Relaxed structures from a DFT study of P on As's site at the antiphase boundary on (110) in GaAs (F-43m); after sliding sideways from the ideal structure

They can include metastable forms, forms that only their symmetry keeps from distorting, and reference structures, such as a clean host or a free molecule. Many lattices were held, and may come from another functional. Learned potentials proposed many of the starting structures, and made any amorphous part.

A periodic cell with the fault and a point defect at one site (107 As, 108 Ga and 1 P atoms), relaxed in r2SCAN:
216
Lattice="0 11.3437 0 -12.0318 0 0 0 0 36.1827" pbc="T T T"
Ga -10.028 2.996 0.964
Ga -6.017 2.995 0.964
Ga -2.006 2.996 0.963
As -8.022 4.413 0.951
As -4.011 4.413 0.951
As -0.001 4.414 0.951
Ga -10.028 8.668 0.963
Ga -6.017 8.667 0.964
Ga -2.005 8.668 0.963
As -8.022 10.085 0.951
As -4.011 10.085 0.951
As -0.001 10.086 0.951
Ga -8.023 0.159 2.951
Ga -4.011 0.158 2.951
Ga -0.001 0.16 2.952
As -10.027 1.578 2.979
As -6.017 1.576 2.978
As -2.006 1.577 2.978
Ga -8.023 5.83 2.951
Ga -4.011 5.831 2.951
Ga 0 5.831 2.951
As -10.027 7.249 2.978
As -6.017 7.248 2.978
As -2.006 7.249 2.978
Ga -10.027 3.017 4.982
Ga -6.016 3.016 4.98
Ga -2.006 3.018 4.98
As -8.022 4.428 4.955
As -4.012 4.429 4.955
As -0.001 4.429 4.955
Ga -10.027 8.689 4.98
Ga -6.017 8.688 4.98
Ga -2.006 8.689 4.98
As -8.022 10.101 4.956
As -4.012 10.1 4.955
As -0.001 10.101 4.956
As -6.016 1.497 6.949
As -2.006 1.498 6.949
As -10.027 7.168 6.948
As -6.017 7.168 6.949
As -2.005 7.169 6.949
As -10.027 1.498 6.953
Ga -8.022 0.042 7.055
Ga -4.011 0.041 7.054
Ga -0.001 0.041 7.055
Ga -8.022 5.712 7.054
Ga -4.011 5.713 7.054
Ga -0.001 5.711 7.055
Ga -8.022 4.212 8.947
Ga -4.011 4.215 8.947
Ga 0 4.211 8.948
Ga -8.022 9.885 8.947
Ga -4.011 9.884 8.946
Ga 0 9.884 8.948
As -10.027 2.756 9.06
As -6.015 2.756 9.053
As -2.007 2.756 9.053
As -10.027 8.428 9.052
As -6.017 8.428 9.053
As -2.006 8.428 9.053
Ga -10.027 1.235 11.032
Ga -6.015 1.234 11.021
Ga -2.007 1.234 11.021
As -8.022 5.497 11.045
As -4.011 5.501 11.046
As 0 5.497 11.045
Ga -10.027 6.909 11.02
Ga -6.019 6.91 11.024
Ga -2.003 6.911 11.023
As -8.022 11.168 11.046
As -4.011 11.163 11.048
As -0.001 11.169 11.046
As -10.027 2.675 13.038
As -6.016 2.675 13.02
As -2.005 2.676 13.02
Ga -12.03 4.094 13.046
Ga -8.023 4.093 13.047
Ga -4.011 4.092 13.045
As -10.027 8.348 13.022
As -6.023 8.347 13.029
As -1.998 8.347 13.029
Ga -12.026 9.773 13.053
Ga -8.027 9.773 13.054
Ga -4.011 9.758 13.052
Ga -6.016 1.255 15.034
Ga -2.005 1.256 15.035
As -4.01 5.51 15.044
Ga -10.026 6.926 15.033
Ga -6.022 6.918 15.039
Ga -1.998 6.919 15.039
As -4.01 11.182 15.045
Ga -10.026 1.293 15.084
As -12.023 5.497 15.053
As -8.03 5.498 15.053
As -12.023 11.197 15.053
As -8.03 11.196 15.053
P -10.025 2.675 17.042
As -6.025 2.676 17.041
As -1.994 2.676 17.042
Ga -11.982 4.054 17.041
Ga -8.068 4.055 17.042
Ga -4.009 4.093 17.042
As -10.026 8.346 17.043
As -6.018 8.345 17.042
As -2.003 8.345 17.042
Ga -8.022 9.766 17.042
Ga -4.01 9.761 17.042
Ga 0.001 9.766 17.042
Ga -10.026 1.293 18.999
Ga -6.015 1.256 19.049
As -12.022 5.497 19.03
As -8.029 5.497 19.031
As -4.01 5.51 19.04
Ga -6.022 6.919 19.044
Ga -1.998 6.918 19.045
As -12.022 11.197 19.031
As -8.03 11.196 19.031
As -4.01 11.182 19.039
Ga -2.005 1.256 19.05
Ga -10.026 6.925 19.052
As -10.026 2.675 21.045
Ga -12.029 4.093 21.037
Ga -8.022 4.093 21.037
Ga -4.01 4.092 21.039
Ga -12.025 9.773 21.03
Ga -8.026 9.773 21.031
Ga -4.01 9.757 21.032
As -6.016 2.675 21.064
As -2.004 2.676 21.064
As -10.026 8.348 21.062
As -6.023 8.346 21.055
As -1.997 8.347 21.055
As -8.021 5.496 23.039
As -4.01 5.5 23.038
As 0.001 5.497 23.039
As -8.021 11.168 23.038
As -4.01 11.163 23.036
As 0 11.168 23.037
Ga -10.026 1.235 23.051
Ga -6.014 1.233 23.062
Ga -2.006 1.234 23.063
Ga -10.026 6.909 23.064
Ga -6.018 6.91 23.06
Ga -2.002 6.911 23.06
As -10.026 2.756 25.024
As -6.015 2.755 25.03
As -2.006 2.756 25.031
As -10.026 8.428 25.032
As -6.016 8.428 25.03
As -2.005 8.428 25.031
Ga -8.021 4.211 25.137
Ga -4.011 4.214 25.137
Ga 0 4.211 25.136
Ga -8.021 9.884 25.138
Ga -4.011 9.884 25.138
Ga 0 9.884 25.137
Ga -8.021 0.042 27.029
Ga -4.011 0.041 27.03
Ga 0 0.042 27.028
Ga -8.021 5.712 27.03
Ga -4.011 5.713 27.03
Ga 0 5.711 27.029
As -10.026 1.498 27.131
As -6.015 1.498 27.136
As -2.006 1.498 27.136
As -10.026 7.168 27.136
As -6.016 7.169 27.135
As -2.005 7.169 27.135
Ga -10.027 3.017 29.102
Ga -6.016 3.017 29.105
Ga -2.006 3.018 29.105
As -8.021 4.429 29.129
As -4.011 4.429 29.129
As 0 4.429 29.129
Ga -10.027 8.689 29.104
Ga -6.016 8.689 29.104
Ga -2.005 8.689 29.104
As -8.022 10.101 29.128
As -4.011 10.1 29.129
As 0 10.101 29.128
Ga -8.022 0.16 31.133
Ga -4.011 0.159 31.133
Ga 0 0.16 31.132
As -10.027 1.578 31.105
As -6.016 1.577 31.106
As -2.006 1.577 31.106
Ga -8.022 5.831 31.133
Ga -4.011 5.832 31.133
Ga 0 5.832 31.132
As -10.027 7.25 31.106
As -6.017 7.249 31.106
As -2.005 7.25 31.106
Ga -10.027 2.997 33.12
Ga -6.016 2.995 33.121
Ga -2.006 2.997 33.12
As -8.021 4.414 33.133
As -4.011 4.414 33.133
As -0.001 4.414 33.132
Ga -10.027 8.669 33.12
Ga -6.017 8.667 33.121
Ga -2.006 8.668 33.12
As -8.022 10.086 33.133
As -4.012 10.085 33.133
As -0.001 10.086 33.132
Ga -8.022 0.16 35.133
Ga -4.011 0.159 35.133
Ga -0.001 0.16 35.133
As -10.027 1.579 35.133
As -6.017 1.578 35.133
As -2.006 1.579 35.133
Ga -8.022 5.831 35.133
Ga -4.011 5.831 35.133
Ga -0.001 5.832 35.133
As -10.027 7.251 35.133
As -6.017 7.25 35.133
As -2.006 7.251 35.133
